Relaxed structures from a DFT study of F on O's site next to P on Si's site in SiO2 (P3221)

They can include metastable forms, forms that only their symmetry keeps from distorting, and reference structures, such as a clean host or a free molecule. Many lattices were held, and may come from another functional. Learned potentials proposed many of the starting structures, and made any amorphous part.

A supercell with the defect (1 F, 95 O, 1 P and 47 Si atoms, charge -1, net moment 1 μB), relaxed in HSE06:
144
Lattice="-12.2981 4.2602 0 -2.4596 -12.7805 0 7.3788 4.2602 10.8321" pbc="T T T"
Si -13.473 -6.256 0.002
Si -3.611 -6.251 0.048
Si -8.505 -6.143 0.015
Si -10.785 -1.997 0.047
Si -6.398 -2.035 0.053
O -7.173 2.451 0.642
O -4.686 -10.282 0.665
O -12.037 -6.034 0.689
O -2.148 -6.035 0.669
O -7.054 -5.933 0.685
O -12.185 2.495 0.703
O -5.037 -1.837 0.897
O -2.441 -2.46 0.955
O -7.637 -2.448 0.995
O -9.671 1.689 0.961
O -2.215 -11.054 1.114
O -4.698 1.727 1.097
O -4.623 -6.757 1.205
O -9.524 -6.631 1.165
O -11.911 -2.495 1.233
Si -11.055 1.977 1.725
Si -3.65 -10.789 1.792
Si -10.983 -6.484 1.82
Si -6.081 -6.502 1.84
Si -1.084 -6.525 1.795
Si -3.791 -2.289 1.805
P -9.012 -2.059 1.76
Si -6.144 1.953 1.776
O -11.399 -7.922 2.42
O -6.65 -7.891 2.427
O -11.525 0.618 2.429
O -6.655 0.576 2.428
O -1.651 -7.896 2.457
O -4.116 -3.704 2.501
O -9.23 -3.503 2.469
O -1.707 0.617 2.454
O -3.545 -9.652 2.927
O -3.566 -1.178 2.949
O 1.445 -1.15 2.854
O -6.044 3.094 2.915
O -10.954 -5.4 3.016
O -6.006 -5.429 3.046
O -1.093 -5.408 2.98
O -8.256 -1.418 3.191
Si -9.914 4.22 3.533
Si -7.578 -8.547 3.575
Si -2.597 -8.529 3.591
Si -0.14 -4.273 3.591
Si -7.482 -0.099 3.649
Si -2.646 -0.034 3.594
Si -5.051 -4.292 3.676
Si -10.03 -4.238 3.654
O 1.45 1.117 4.142
O -3.629 1.08 4.213
O -8.511 -7.427 4.254
O -3.534 -7.41 4.274
O -5.945 -3.122 4.317
O -1.06 -3.126 4.253
O -8.453 1.039 4.278
O -10.963 -3.182 4.428
O -1.695 -9.203 4.748
O -9.008 -4.908 4.724
O 0.844 -4.864 4.722
O -9.031 3.568 4.712
O -4.178 3.594 4.717
O -4.115 -4.917 4.827
O -1.704 -0.643 4.757
O -6.438 -0.55 4.808
Si 1.289 2.179 5.342
Si -8.563 -6.3 5.41
Si -6.001 -1.964 5.439
Si -1.135 -2.004 5.406
Si -8.519 2.2 5.393
Si -3.658 2.214 5.36
Si -3.609 -6.311 5.451
Si 1.351 -6.2 5.453
O -2.171 2.434 5.911
O -9.473 -1.679 6.044
O 0.322 -1.737 6.04
O -7.071 2.469 6.041
O -7.123 -6.14 6.111
O -2.154 -6.078 6.097
O -4.54 -1.746 6.076
O 2.696 2.455 6.066
O 0.251 1.559 6.407
O -7.151 6.014 6.546
O -4.64 -6.805 6.586
O -2.102 -2.52 6.589
O 2.768 -2.49 6.575
O -7.024 -2.427 6.602
O -4.618 1.753 6.568
O 0.372 -6.554 6.675
Si -1.146 2.008 7.08
Si -3.55 -2.25 7.241
Si -8.493 -2.195 7.214
Si 1.317 -2.225 7.217
Si -6.067 2.013 7.223
Si 3.717 2.023 7.23
Si -6.08 -6.571 7.271
Si -1.109 -6.422 7.275
O -9.043 -3.582 7.818
O -4.104 -3.625 7.866
O 0.798 -3.594 7.883
O -6.591 0.648 7.897
O -1.718 0.759 7.904
O -1.448 -7.808 7.985
O 3.2 0.702 7.983
O -0.894 3.314 7.955
O -4.059 4.859 8.022
O -6.007 -5.363 8.346
O -6.009 3.164 8.338
O 3.815 3.206 8.317
O 3.842 -5.365 8.402
O -1.155 -5.248 8.381
O -3.464 -1.137 8.392
O 1.381 -1.113 8.378
Si -0.119 4.31 8.928
Si 2.303 -8.453 8.966
Si -5.072 -4.231 9.002
Si -0.159 -4.177 9.045
Si -7.525 0.035 9.057
Si 2.261 0.022 9.104
Si -2.628 0.078 9.052
Si -5.077 4.226 9.125
O -1.063 5.489 9.498
O 1.37 -7.321 9.622
O -6 -3.08 9.641
O -6.053 5.425 9.618
O 3.823 -3.099 9.703
O -1.05 -3.021 9.706
O -3.666 1.087 9.723
O 1.25 1.078 9.775
F -2.086 2.988 10.115
O 0.675 3.611 10.139
O 5.685 3.687 10.12
O 0.747 -4.851 10.198
O -4.161 -4.849 10.179
O -6.609 -0.603 10.22
O 3.209 -0.617 10.244
O -1.617 -0.524 10.164
O -4.362 3.573 10.389
Si -1.208 6.504 10.738
Si 1.254 -6.247 10.816
Si 6.095 2.271 10.772
